Relaxed point defects in SiNAlC (P3m1)

Each is one defect in a periodic cell, named by the atoms that it adds and removes. Nearby atoms may have rearranged, and its site needn't be the most stable one. Unless it was free, the lattice is the bulk crystal's, which may come from another functional.

Be in place of one Al atom (Al23BeC24N24Si24, charge +1), loosely relaxed in r2SCAN+rVV10:
96
Lattice="0 0 10.0533 9.2546 5.3431 0 0 10.6863 0" pbc="T T T"
Si 1.562 4.442 0.027
Si 4.64 4.442 0.02
Si 0.016 7.119 0.02
Si 3.1 7.122 0.018
Si 6.199 7.116 0.048
Si 1.561 9.788 0.025
Si 4.642 9.788 0.006
Si 7.734 9.775 0.048
Si 3.101 12.456 0.025
Si 6.18 12.456 0.018
Si 7.732 15.128 0.028
N 1.554 4.432 1.828
N 4.638 4.434 1.82
N 0.022 7.124 1.821
N 3.118 7.121 1.821
N 1.591 9.815 1.806
N 4.669 9.772 1.811
N 3.093 12.416 1.806
N 6.19 12.44 1.82
N 7.736 15.139 1.829
N 6.28 7.088 1.858
N 7.799 9.719 1.858
Be 1.743 11.461 2.273
Al 3.09 3.519 2.44
Al 0.04 8.923 2.44
Al 3.105 8.912 2.444
Al 4.631 11.556 2.444
Al 1.564 6.231 2.461
Al 4.663 6.22 2.466
Al 6.208 8.883 2.481
Al 7.742 11.552 2.465
Al 6.183 14.231 2.461
Al 0.105 3.506 2.618
Al 7.813 6.171 2.618
N 0.381 1.561 2.668
N 1.297 1.032 4.111
N 3.052 3.609 4.299
N 6.132 3.568 4.319
N 1.519 6.265 4.318
N 4.59 6.256 4.322
N 3.044 8.949 4.304
N 6.14 8.923 4.337
N 4.569 11.591 4.304
N 7.674 11.598 4.322
N 9.198 14.254 4.299
N 7.625 6.229 4.461
N 9.216 8.983 4.461
Al 3.04 1.848 4.884
Al 1.463 9.802 4.884
Al 7.661 4.431 5.014
Al 1.536 4.508 5.014
Al 4.604 4.476 4.984
Al 6.096 7.149 5.018
Al 3.053 7.154 4.981
Al 4.592 9.817 4.985
Al 7.655 9.848 5.018
Al 6.128 12.481 4.982
Al 9.223 12.477 4.983
Al 9.123 7.201 5.065
C 3.071 1.79 6.912
C 1.528 9.804 6.912
C 1.551 4.476 6.996
C 4.621 4.46 6.991
C 3.076 7.132 6.985
C 6.138 7.14 7.005
C 4.623 9.798 6.983
C 7.684 9.815 7.005
C 6.159 12.471 6.985
C 9.245 12.469 6.991
C 7.696 15.12 6.996
C 9.24 7.133 7.139
Si 7.622 6.191 7.534
Si 3.084 8.908 7.538
Si 9.247 9.003 7.534
Si 1.606 11.54 7.504
Si 4.624 11.575 7.538
Si 3.082 3.569 7.551
Si 6.152 3.553 7.571
Si 4.608 6.238 7.577
Si 1.541 6.253 7.57
Si 6.156 8.912 7.583
Si 7.698 11.59 7.576
Si 9.246 14.247 7.551
Si 0.021 1.769 9.357
C 3.094 3.546 9.499
C 0.016 3.583 9.495
C 1.556 6.226 9.513
C 4.645 6.23 9.526
C 7.701 6.209 9.495
C 0.018 8.905 9.499
C 3.093 8.901 9.484
C 6.19 8.893 9.526
C 1.592 11.548 9.453
C 4.634 11.571 9.484
C 7.724 11.562 9.525
C 6.183 14.24 9.514

Be in place of one Al atom (Al45BeC46N46Si46, charge -1), relaxed in r2SCAN+rVV10:
184
Lattice="1.5424 8.0147 10.0533 10.797 8.0147 0 -9.2546 10.6863 0" pbc="T T T"
Si -1.535 4.446 0.022
Si 1.543 4.449 0.021
Si 4.619 4.446 0.021
Si -3.082 7.124 0.018
Si 0.002 7.125 0.016
Si 3.085 7.125 0.016
Si 6.169 7.123 0.018
Si 9.256 7.126 0.022
Si -4.629 9.798 0.021
Si -1.542 9.798 0.016
Si 1.543 9.8 0.014
Si 4.63 9.798 0.016
Si 7.721 9.794 0.022
Si -3.093 12.465 0.021
Si -0.001 12.471 0.015
Si 3.085 12.473 0.014
Si 6.173 12.469 0.017
Si -1.546 15.138 0.017
Si 1.544 15.149 0.019
Si 4.626 15.149 0.02
Si 0.024 1.767 0.062
Si -7.712 9.823 0.061
Si -6.193 12.454 0.062
N 0.051 1.752 1.844
N -1.531 4.446 1.827
N 1.543 4.457 1.823
N -3.079 7.124 1.826
N 0.003 7.127 1.824
N 3.084 7.127 1.824
N 6.167 7.122 1.825
N -4.624 9.795 1.823
N -1.54 9.797 1.824
N 1.544 9.8 1.823
N 4.631 9.799 1.825
N 7.724 9.792 1.827
N -6.219 12.44 1.842
N -3.096 12.464 1.827
N -0.002 12.472 1.825
N 3.086 12.474 1.824
N 6.173 12.471 1.826
N -4.639 15.132 1.827
N -1.548 15.139 1.825
N 1.543 15.153 1.827
N 4.627 15.153 1.827
N -0.005 17.81 1.824
N 3.084 17.869 1.843
Al 0.023 3.52 2.467
Al -1.536 6.226 2.47
Al 1.543 6.226 2.469
Al 4.623 6.226 2.469
Al -3.09 8.909 2.469
Al 0.001 8.906 2.469
Al 3.087 8.906 2.468
Al 6.18 8.904 2.469
Al 9.302 8.908 2.467
Be -7.716 11.578 2.506
Al -4.675 11.58 2.465
Al -1.552 11.58 2.469
Al 1.542 11.583 2.468
Al 4.63 11.582 2.47
Al 7.722 11.574 2.47
Al -6.192 14.207 2.466
Al -3.095 14.245 2.469
Al 0.002 14.259 2.469
Al 3.085 14.262 2.469
Al 6.167 14.258 2.469
Al -1.539 16.923 2.471
Al 1.567 16.962 2.465
Al 4.602 16.962 2.465
N -1.541 6.233 4.327
N 1.543 6.235 4.326
N -3.083 8.903 4.328
N 0.001 8.905 4.326
N 3.085 8.905 4.323
N 6.169 8.905 4.326
N -4.624 11.574 4.326
N -1.542 11.576 4.327
N 1.542 11.576 4.325
N 4.627 11.576 4.326
N 7.712 11.576 4.327
N 10.797 11.58 4.326
N -3.086 14.248 4.327
N -0.001 14.248 4.327
N 3.084 14.247 4.327
N 6.17 14.247 4.327
N -6.17 14.252 4.326
N -4.628 16.92 4.326
N -1.545 16.918 4.329
N 1.539 16.917 4.326
N 4.63 16.917 4.326
N -0.004 19.589 4.327
N 3.084 19.591 4.262
Al 0.003 7.123 4.997
Al 3.085 7.123 4.997
Al -1.543 9.795 4.997
Al 1.544 9.795 4.997
Al 4.628 9.794 4.997
Al 7.718 9.792 4.992
Al -6.198 12.452 4.953
Al -3.092 12.465 4.991
Al 0 12.468 4.995
Al 3.085 12.467 4.996
Al 6.171 12.466 4.995
Al 9.261 12.462 4.991
Al -7.712 15.134 4.991
Al -4.633 15.135 4.992
Al -1.544 15.138 4.994
Al 1.543 15.146 4.991
Al 4.626 15.146 4.99
Al 7.713 15.137 4.994
Al -3.086 17.81 4.997
Al 0.003 17.813 4.989
Al 3.084 17.842 4.952
Al 6.165 17.813 4.989
Al 1.569 20.467 4.954
C 0.001 7.126 6.995
C 3.085 7.124 6.99
C -1.543 9.797 6.996
C 1.541 9.797 6.99
C 4.629 9.797 6.99
C -3.086 12.469 6.993
C 0 12.467 6.994
C 3.085 12.467 6.994
C 6.17 12.467 6.994
C 9.255 12.469 6.992
C -4.627 15.14 6.993
C -1.541 15.139 6.994
C 1.543 15.14 6.992
C 4.627 15.139 6.992
C 7.712 15.139 6.994
C -3.085 17.812 6.995
C 0.001 17.811 6.992
C 3.086 17.814 6.978
C 6.17 17.811 6.992
C -1.542 20.483 6.993
C 1.544 20.483 6.98
C 4.625 20.481 6.979
C 3.086 23.156 6.993
Si 0.003 8.908 7.569
Si 3.086 8.906 7.567
Si -1.544 11.579 7.563
Si 1.543 11.573 7.569
Si 4.627 11.573 7.568
Si 7.714 11.577 7.562
Si 0.002 14.249 7.562
Si 3.085 14.248 7.562
Si 6.168 14.248 7.562
Si 9.256 14.249 7.563
Si -3.086 14.251 7.562
Si -7.709 16.922 7.568
Si -4.63 16.923 7.568
Si -1.541 16.922 7.562
Si 1.547 16.924 7.555
Si 4.624 16.923 7.554
Si 7.712 16.92 7.563
Si -3.087 19.594 7.568
Si 0.004 19.595 7.556
Si 3.084 19.593 7.551
Si 6.165 19.594 7.555
Si 1.544 22.261 7.556
Si 4.627 22.26 7.556
C 3.085 8.906 9.487
C -1.541 11.577 9.51
C 1.546 11.57 9.512
C 4.624 11.57 9.512
C 0.003 14.246 9.51
C 3.086 14.249 9.508
C 6.168 14.246 9.51
C 9.253 14.248 9.509
C -3.084 14.251 9.511
C -4.632 16.927 9.513
C -1.54 16.92 9.509
C 1.545 16.922 9.507
C 4.628 16.923 9.508
C 7.715 16.92 9.511
C 10.805 16.922 9.513
C -3.092 19.593 9.512
C -0.001 19.594 9.509
C 3.085 19.595 9.507
C 6.17 19.594 9.509
C -1.546 22.262 9.509
C 1.543 22.266 9.509
C 4.628 22.267 9.508
C 3.089 24.942 9.513
